Relaxed structures from a DFT study of GaMe3 adsorbed on bare RuAl(110)

They can include metastable forms and reference structures, such as a clean host or a free molecule. Learned potentials proposed many of the starting structures, and made any amorphous part.

A slab (Al32C3GaH9Ru32), relaxed in r2SCAN+rVV10 with the first 32 atoms held:
77
Lattice="11.9071 0 0 -5.9535 8.4196 0 0 0 27" pbc="T T F"
Al 1.488 0 5
Al 4.465 0 5
Al 7.442 0 5
Al 10.419 0 5
Ru 0 2.105 5
Ru 2.977 2.105 5
Ru 5.954 2.105 5
Ru 8.93 2.105 5
Al -1.488 4.21 5
Al 1.488 4.21 5
Al 4.465 4.21 5
Al 7.442 4.21 5
Ru -2.977 6.315 5
Ru 0 6.315 5
Ru 2.977 6.315 5
Ru 5.954 6.315 5
Ru 0 0 7.105
Ru 2.977 0 7.105
Ru 5.954 0 7.105
Ru 8.93 0 7.105
Al -1.488 2.105 7.105
Al 1.488 2.105 7.105
Al 4.465 2.105 7.105
Al 7.442 2.105 7.105
Ru -2.977 4.21 7.105
Ru 0 4.21 7.105
Ru 2.977 4.21 7.105
Ru 5.954 4.21 7.105
Al -4.465 6.315 7.105
Al -1.488 6.315 7.105
Al 1.488 6.315 7.105
Al 4.465 6.315 7.105
Al 1.488 0.002 9.19
Al 4.48 0.003 9.206
Al 10.405 0.003 9.209
Ru 0.004 2.101 9.186
Ru 2.976 2.1 9.189
Ru 5.944 2.097 9.191
Ru 8.94 2.094 9.188
Al -1.487 4.212 9.187
Al 1.489 4.212 9.177
Al 4.463 4.213 9.187
Al 7.443 4.21 9.179
Ru -2.981 6.321 9.185
Ru 0.003 6.324 9.194
Ru 2.972 6.33 9.195
Ru 5.957 6.321 9.186
Al 7.435 0.007 9.274
Al 7.454 2.106 11.194
Al -1.485 6.283 11.249
Al -1.481 2.118 11.264
Al 1.49 2.076 11.289
Al 4.452 2.135 11.282
Ru -2.981 4.225 11.277
Ru 0.026 4.2 11.277
Ru 2.945 4.209 11.271
Ru 5.967 4.222 11.27
Al -4.463 6.323 11.296
Al 4.464 6.284 11.259
Al 1.484 6.354 11.265
Ru -2.973 8.41 11.268
Ru 5.952 8.41 11.271
Ru 5.89 0.026 11.448
Ru 3.038 8.413 11.499
H -0.935 7.776 13.304
Ga 7.475 0.693 13.443
H 3.824 6.967 13.729
C 3.463 7.994 13.722
H 10.227 0.242 14.012
C -0.096 8.041 13.988
H 8.704 2.793 14.316
H 0.244 7.092 14.405
H 6.95 2.969 14.492
C 7.785 2.272 14.594
H 2.787 7.975 14.604
H 5.385 0.241 14.751
H 7.855 1.971 15.642

A slab (Al32C3GaH9Ru32), relaxed in r2SCAN+rVV10 with the first 32 atoms held:
77
Lattice="11.9071 0 0 -5.9535 8.4196 0 0 0 27" pbc="T T F"
Al 1.488 0 5
Al 4.465 0 5
Al 7.442 0 5
Al 10.419 0 5
Ru 0 2.105 5
Ru 2.977 2.105 5
Ru 5.954 2.105 5
Ru 8.93 2.105 5
Al -1.488 4.21 5
Al 1.488 4.21 5
Al 4.465 4.21 5
Al 7.442 4.21 5
Ru -2.977 6.315 5
Ru 0 6.315 5
Ru 2.977 6.315 5
Ru 5.954 6.315 5
Ru 0 0 7.105
Ru 2.977 0 7.105
Ru 5.954 0 7.105
Ru 8.93 0 7.105
Al -1.488 2.105 7.105
Al 1.488 2.105 7.105
Al 4.465 2.105 7.105
Al 7.442 2.105 7.105
Ru -2.977 4.21 7.105
Ru 0 4.21 7.105
Ru 2.977 4.21 7.105
Ru 5.954 4.21 7.105
Al -4.465 6.315 7.105
Al -1.488 6.315 7.105
Al 1.488 6.315 7.105
Al 4.465 6.315 7.105
Al 1.49 0.001 9.191
Al 4.464 0.003 9.178
Al 7.441 0.001 9.19
Ru -0.004 2.108 9.184
Ru 2.979 2.116 9.195
Ru 5.951 2.117 9.196
Ru 8.935 2.109 9.185
Al -1.487 4.21 9.187
Al 1.502 4.21 9.204
Al 7.428 4.211 9.204
Ru -2.974 6.31 9.187
Ru -0.002 6.31 9.188
Ru 2.968 6.303 9.19
Ru 5.961 6.304 9.19
Al 4.465 8.416 9.177
Al 4.465 4.214 9.277
Al 1.492 2.066 11.249
Al 4.465 6.307 11.201
Ru 8.951 0.017 11.273
Ru 11.889 0.018 11.277
Al -1.488 2.124 11.292
Al 4.462 2.144 11.27
Al 7.442 2.066 11.252
Ru 0.005 4.202 11.266
Ru 8.927 4.204 11.265
Al -4.456 6.341 11.268
Al -1.485 6.287 11.291
Al 1.477 6.346 11.273
Ru -2.948 8.411 11.28
Ru -0.032 8.417 11.274
Ru 2.908 4.225 11.454
Ru 6.019 4.221 11.457
H 1.942 3.65 13.265
H 7.005 3.645 13.278
Ga 4.468 4.959 13.503
C 6.168 3.947 13.949
C 2.772 3.95 13.95
H 3.588 7.353 14.076
H 5.363 7.351 14.058
C 4.478 6.771 14.338
H 3.081 3.027 14.44
H 5.854 3.028 14.444
H 2.277 4.625 14.651
H 6.65 4.63 14.651
H 4.49 6.648 15.427

A slab (Al32C3GaH9Ru32), relaxed in r2SCAN+rVV10 with the first 32 atoms held:
77
Lattice="11.9071 0 0 -5.9535 8.4196 0 0 0 27" pbc="T T F"
Al 1.488 0 5
Al 4.465 0 5
Al 7.442 0 5
Al 10.419 0 5
Ru 0 2.105 5
Ru 2.977 2.105 5
Ru 5.954 2.105 5
Ru 8.93 2.105 5
Al -1.488 4.21 5
Al 1.488 4.21 5
Al 4.465 4.21 5
Al 7.442 4.21 5
Ru -2.977 6.315 5
Ru 0 6.315 5
Ru 2.977 6.315 5
Ru 5.954 6.315 5
Ru 0 0 7.105
Ru 2.977 0 7.105
Ru 5.954 0 7.105
Ru 8.93 0 7.105
Al -1.488 2.105 7.105
Al 1.488 2.105 7.105
Al 4.465 2.105 7.105
Al 7.442 2.105 7.105
Ru -2.977 4.21 7.105
Ru 0 4.21 7.105
Ru 2.977 4.21 7.105
Ru 5.954 4.21 7.105
Al -4.465 6.315 7.105
Al -1.488 6.315 7.105
Al 1.488 6.315 7.105
Al 4.465 6.315 7.105
Al 1.496 0.002 9.15
Al 4.47 0.006 9.193
Ru -0.011 2.11 9.209
Ru 2.972 2.104 9.204
Ru 5.956 2.105 9.192
Ru 8.946 2.096 9.204
Al -1.491 4.226 9.22
Al 1.479 4.209 9.192
Al 4.461 4.2 9.187
Al 7.455 4.206 9.184
Ru -2.981 6.318 9.181
Ru -0.004 6.324 9.18
Ru 2.985 6.317 9.191
Ru 5.952 6.303 9.192
Al 1.484 8.415 9.215
Al 4.464 8.409 9.224
Al 1.465 6.241 11.232
Al -1.495 6.391 11.243
Ru 2.931 0.026 11.259
Al 10.41 2.044 11.294
Al 1.454 2.131 11.327
Al 4.487 2.091 11.313
Al 7.462 2.149 11.255
Ru 2.979 4.192 11.273
Ru 5.966 4.214 11.263
Al -4.431 6.294 11.282
Al 4.448 6.308 11.262
Ru -5.891 8.386 11.311
Ru -2.958 4.222 11.367
Ru -0.046 4.22 11.359
Ru 0.042 8.41 11.367
Ru 2.868 8.395 11.46
C -1.511 3.59 12.981
H 6.306 0.233 13.189
C 7.476 0.323 13.178
Ga 4.573 8.322 13.251
H -2.393 4.175 13.366
H -0.617 4.159 13.359
H -1.515 2.649 13.549
H 7.605 1.267 13.716
H 1.77 7.938 13.875
C 4.545 8.289 15.205
H 4.253 7.293 15.545
H 11.484 0.103 15.608
H 9.774 0.592 15.585

A slab (Al32C3GaH9Ru32), relaxed in r2SCAN+rVV10 with the first 32 atoms held:
77
Lattice="11.9071 0 0 -5.9535 8.4196 0 0 0 27" pbc="T T F"
Al 1.488 0 5
Al 4.465 0 5
Al 7.442 0 5
Al 10.419 0 5
Ru 0 2.105 5
Ru 2.977 2.105 5
Ru 5.954 2.105 5
Ru 8.93 2.105 5
Al -1.488 4.21 5
Al 1.488 4.21 5
Al 4.465 4.21 5
Al 7.442 4.21 5
Ru -2.977 6.315 5
Ru 0 6.315 5
Ru 2.977 6.315 5
Ru 5.954 6.315 5
Ru 0 0 7.105
Ru 2.977 0 7.105
Ru 5.954 0 7.105
Ru 8.93 0 7.105
Al -1.488 2.105 7.105
Al 1.488 2.105 7.105
Al 4.465 2.105 7.105
Al 7.442 2.105 7.105
Ru -2.977 4.21 7.105
Ru 0 4.21 7.105
Ru 2.977 4.21 7.105
Ru 5.954 4.21 7.105
Al -4.465 6.315 7.105
Al -1.488 6.315 7.105
Al 1.488 6.315 7.105
Al 4.465 6.315 7.105
Al 7.45 0.004 9.213
Al 10.417 0.004 9.196
Ru 0 2.106 9.186
Ru 2.975 2.109 9.192
Ru 5.949 2.096 9.192
Ru 8.939 2.098 9.184
Al -1.488 4.204 9.19
Al 1.493 4.211 9.19
Al 4.465 4.205 9.219
Al 7.435 4.209 9.194
Ru -2.977 6.307 9.204
Ru -0.005 6.322 9.195
Ru 2.983 6.316 9.189
Ru 5.947 6.313 9.2
Al -4.476 8.415 9.153
Al -1.488 8.415 9.221
Al 4.477 2.047 11.237
Al 7.426 2.181 11.236
Al 1.497 6.259 11.242
Ru 0.05 0.033 11.263
Al 1.517 2.141 11.287
Al 10.413 2.09 11.288
Ru -2.969 4.209 11.279
Ru 0.001 4.191 11.274
Al -1.475 6.314 11.283
Al 7.427 6.296 11.308
Al 4.451 6.406 11.285
Ru -3.031 8.416 11.313
Ru 8.888 0.042 11.365
Ru 3.007 4.223 11.358
Ru 5.913 4.215 11.361
Ru 0.117 8.409 11.468
C 4.44 4.92 12.97
C 1.486 8.114 13.179
H 2.664 8.168 13.174
H 5.358 4.367 13.328
Ga -1.586 8.387 13.259
H 3.572 4.337 13.379
H 4.447 5.869 13.523
H 1.343 7.176 13.724
H 7.219 0.508 13.874
C -1.586 8.414 15.211
H 4.762 0.949 15.563
H -0.953 7.612 15.596
H -2.598 8.286 15.594

A slab (Al32C3GaH9Ru32), relaxed in rev-vdW-DF2 with the first 32 atoms held:
77
Lattice="11.9714 0 0 -5.9857 8.465 0 0 0 27.1458" pbc="T T F"
Al 1.496 0 5.027
Al 4.489 0 5.027
Al 7.482 0 5.027
Al 10.475 0 5.027
Ru 0 2.116 5.027
Ru 2.993 2.116 5.027
Ru 5.986 2.116 5.027
Ru 8.978 2.116 5.027
Al -1.496 4.233 5.027
Al 1.496 4.233 5.027
Al 4.489 4.233 5.027
Al 7.482 4.233 5.027
Ru -2.993 6.349 5.027
Ru 0 6.349 5.027
Ru 2.993 6.349 5.027
Ru 5.986 6.349 5.027
Ru 0 0 7.143
Ru 2.993 0 7.143
Ru 5.986 0 7.143
Ru 8.978 0 7.143
Al -1.496 2.116 7.143
Al 1.496 2.116 7.143
Al 4.489 2.116 7.143
Al 7.482 2.116 7.143
Ru -2.993 4.233 7.143
Ru 0 4.233 7.143
Ru 2.993 4.233 7.143
Ru 5.986 4.233 7.143
Al -4.489 6.349 7.143
Al -1.496 6.349 7.143
Al 1.496 6.349 7.143
Al 4.489 6.349 7.143
Ru 0.004 2.104 9.236
Ru 2.989 2.102 9.235
Ru 5.996 2.104 9.248
Ru 8.967 2.105 9.247
Al -1.496 4.233 9.226
Al 1.498 4.223 9.208
Al 4.489 4.233 9.226
Al 7.481 4.242 9.208
Ru -2.997 6.361 9.236
Ru 0.011 6.361 9.248
Ru 2.982 6.361 9.248
Ru 5.99 6.363 9.235
Al 1.496 0 9.273
Al 4.497 -0.001 9.264
Al 7.482 0 9.28
Al 10.468 0.001 9.264
Al -1.504 2.2 11.319
Al 4.492 2.197 11.32
Ru 0.052 4.218 11.306
Ru 2.943 4.222 11.305
Ru 6.036 4.244 11.306
Ru 8.927 4.247 11.305
Al -1.488 6.266 11.32
Al 4.486 6.268 11.32
Ru 11.886 0.002 11.399
Al 1.5 2.037 11.384
Al 7.482 2.078 11.359
Al -4.493 6.429 11.384
Al 1.497 6.389 11.359
Ru -2.907 8.462 11.398
Ru 5.886 0.001 11.558
Ru 9.079 0.001 11.552
H 11.645 0.013 13.248
H -2.673 8.458 13.247
C 4.496 0.001 13.284
C 10.462 0.01 13.283
Ga 7.483 0.002 13.427
H 4.664 0.892 13.907
H 10.291 0.9 13.907
H -1.316 7.58 13.913
H 4.305 7.589 13.912
C 7.523 0 15.395
H 6.505 0.024 15.807
H 8.077 0.878 15.756
H 2.046 7.559 15.753

A slab (Al32C3GaH9Ru32), relaxed in vdW-DF2 with the first 32 atoms held:
77
Lattice="12.2309 0 0 -6.1155 8.6486 0 0 0 27.7344" pbc="T T F"
Al 1.528 0 5.136
Al 4.586 0 5.136
Al 7.644 0 5.136
Al 10.702 0 5.136
Ru 0 2.162 5.136
Ru 3.058 2.162 5.136
Ru 6.116 2.162 5.136
Ru 9.173 2.162 5.136
Al -1.529 4.324 5.136
Al 1.529 4.324 5.136
Al 4.586 4.324 5.136
Al 7.644 4.324 5.136
Ru -3.058 6.487 5.136
Ru 0 6.487 5.136
Ru 3.058 6.487 5.136
Ru 6.116 6.487 5.136
Ru 0 0 7.298
Ru 3.058 0 7.298
Ru 6.116 0 7.298
Ru 9.173 0 7.298
Al -1.528 2.162 7.298
Al 1.529 2.162 7.298
Al 4.586 2.162 7.298
Al 7.644 2.162 7.298
Ru -3.058 4.324 7.298
Ru 0 4.324 7.298
Ru 3.058 4.324 7.298
Ru 6.116 4.324 7.298
Al -4.586 6.487 7.298
Al -1.528 6.487 7.298
Al 1.529 6.487 7.298
Al 4.586 6.487 7.298
Al 4.583 0 9.42
Al 7.649 -0.001 9.438
Ru 0.002 2.15 9.431
Ru 9.167 2.147 9.436
Ru 3.057 2.158 9.442
Ru 6.113 2.163 9.44
Al -1.528 4.324 9.428
Al 1.529 4.317 9.42
Al 4.586 4.323 9.429
Al 7.644 4.33 9.42
Ru -3.057 6.491 9.44
Ru -0.001 6.484 9.444
Ru 3.05 6.5 9.434
Ru 6.118 6.497 9.429
Al 1.52 -0.001 9.461
Al 4.579 8.648 9.493
Al -1.531 2.241 11.542
Al 4.582 6.41 11.539
Ru 3.104 -0.001 11.576
Ru 6.168 0.018 11.619
Al 1.514 2.116 11.623
Al 4.599 2.16 11.634
Al 7.678 2.158 11.577
Ru 0.027 4.339 11.567
Ru 3.035 4.302 11.566
Ru 6.139 4.316 11.561
Ru -3.071 4.355 11.561
Al -4.602 6.53 11.624
Al -1.51 6.5 11.627
Al 1.561 6.508 11.578
Ru 6.065 8.646 11.654
Ru 9.262 0.003 11.835
C 10.513 -0.001 13.706
H 5.525 8.623 13.682
Ga 7.349 0.136 14.012
H 10.282 0.897 14.282
H 4.129 7.763 14.286
H 8.028 2.643 14.61
H 1.559 6.255 14.719
C 7.507 1.839 15.133
H -0.076 6.812 15.115
C 0.981 7.086 15.128
H 6.495 2.178 15.372
H 8.029 1.61 16.065
H 1.289 7.278 16.158

A slab (Al32C3GaH9Ru32), relaxed in rev-vdW-DF2 with the first 32 atoms held:
77
Lattice="11.9714 0 0 -5.9857 8.465 0 0 0 27.1458" pbc="T T F"
Al 1.496 0 5.027
Al 4.489 0 5.027
Al 7.482 0 5.027
Al 10.475 0 5.027
Ru 0 2.116 5.027
Ru 2.993 2.116 5.027
Ru 5.986 2.116 5.027
Ru 8.978 2.116 5.027
Al -1.496 4.233 5.027
Al 1.496 4.233 5.027
Al 4.489 4.233 5.027
Al 7.482 4.233 5.027
Ru -2.993 6.349 5.027
Ru 0 6.349 5.027
Ru 2.993 6.349 5.027
Ru 5.986 6.349 5.027
Ru 0 0 7.143
Ru 2.993 0 7.143
Ru 5.986 0 7.143
Ru 8.978 0 7.143
Al -1.496 2.116 7.143
Al 1.496 2.116 7.143
Al 4.489 2.116 7.143
Al 7.482 2.116 7.143
Ru -2.993 4.233 7.143
Ru 0 4.233 7.143
Ru 2.993 4.233 7.143
Ru 5.986 4.233 7.143
Al -4.489 6.349 7.143
Al -1.496 6.349 7.143
Al 1.496 6.349 7.143
Al 4.489 6.349 7.143
Al 10.47 0.004 9.246
Ru -0.001 2.116 9.238
Ru 2.99 2.119 9.239
Ru 5.983 2.105 9.237
Ru 8.987 2.108 9.231
Al -1.495 4.226 9.229
Al 1.505 4.232 9.235
Al 7.472 4.231 9.239
Ru 5.98 6.347 9.247
Ru -0.005 6.358 9.24
Ru 3 6.352 9.233
Al -4.497 8.46 9.2
Al 7.485 0.002 9.264
Al 4.489 4.226 9.263
Ru -2.993 6.341 9.251
Al -1.492 8.46 9.269
Ru 0.053 0.031 11.307
Al 4.505 2.063 11.303
Al 7.465 2.198 11.312
Ru -2.983 4.236 11.316
Ru -0.001 4.207 11.314
Al 1.505 6.282 11.312
Ru 8.925 0.036 11.411
Al 1.532 2.149 11.379
Al 10.465 2.095 11.376
Ru 3.031 4.242 11.405
Ru 5.945 4.24 11.407
Al -1.474 6.344 11.352
Al 7.468 6.334 11.394
Al 4.474 6.447 11.354
Ru -3.034 8.458 11.358
Ru 0.121 8.458 11.537
C 4.471 4.924 13.036
H 2.668 8.295 13.25
C 1.484 8.269 13.269
Ga -1.607 8.434 13.344
H 3.599 4.334 13.447
H 5.396 4.367 13.393
H 4.477 5.879 13.594
H 1.321 7.344 13.845
H 7.269 0.652 13.941
C -1.606 8.437 15.317
H 3.351 0.018 15.697
H 4.941 0.843 15.685
H -1.123 7.521 15.685

A slab (Al32C3GaH9Ru32), relaxed in vdW-DF2 with the first 32 atoms held:
77
Lattice="12.2309 0 0 -6.1155 8.6486 0 0 0 27.7344" pbc="T T F"
Al 1.528 0 5.136
Al 4.586 0 5.136
Al 7.644 0 5.136
Al 10.702 0 5.136
Ru 0 2.162 5.136
Ru 3.058 2.162 5.136
Ru 6.116 2.162 5.136
Ru 9.173 2.162 5.136
Al -1.529 4.324 5.136
Al 1.529 4.324 5.136
Al 4.586 4.324 5.136
Al 7.644 4.324 5.136
Ru -3.058 6.487 5.136
Ru 0 6.487 5.136
Ru 3.058 6.487 5.136
Ru 6.116 6.487 5.136
Ru 0 0 7.298
Ru 3.058 0 7.298
Ru 6.116 0 7.298
Ru 9.173 0 7.298
Al -1.528 2.162 7.298
Al 1.529 2.162 7.298
Al 4.586 2.162 7.298
Al 7.644 2.162 7.298
Ru -3.058 4.324 7.298
Ru 0 4.324 7.298
Ru 3.058 4.324 7.298
Ru 6.116 4.324 7.298
Al -4.586 6.487 7.298
Al -1.528 6.487 7.298
Al 1.529 6.487 7.298
Al 4.586 6.487 7.298
Ru 6.112 2.143 9.436
Ru -0.003 2.161 9.432
Ru 3.055 2.165 9.438
Ru 9.181 2.153 9.424
Al -1.526 4.317 9.426
Al 1.541 4.324 9.436
Al 7.63 4.322 9.439
Ru -3.057 6.479 9.446
Ru -0.009 6.504 9.439
Ru 3.067 6.492 9.432
Ru 6.108 6.484 9.445
Al -4.594 8.642 9.398
Al 7.646 -0.001 9.47
Al 10.694 0.004 9.45
Al 4.588 4.317 9.463
Al -1.524 8.645 9.469
Al 4.611 2.11 11.537
Al 7.627 2.256 11.538
Al 1.533 6.4 11.53
Ru 0.061 0.033 11.553
Ru 9.122 0.033 11.642
Al 10.69 2.137 11.615
Al 1.568 2.197 11.616
Ru -3.045 4.332 11.562
Ru -0.005 4.291 11.561
Ru 3.104 4.324 11.645
Ru 6.08 4.329 11.647
Al -1.497 6.479 11.583
Al 7.634 6.478 11.619
Al 4.575 6.589 11.602
Ru -3.079 8.642 11.617
Ru 0.147 8.643 11.856
C 4.563 5.146 13.427
H 2.596 8.543 13.64
C 1.463 8.535 13.713
Ga -1.67 8.62 13.678
H 3.695 4.591 13.828
H 5.467 4.612 13.783
H 4.567 6.122 13.923
H 7.362 0.755 14.335
H 1.253 7.628 14.281
C -1.692 8.63 15.697
H 3.395 0.009 16.055
H 4.961 0.86 16.058
H -1.198 7.73 16.067
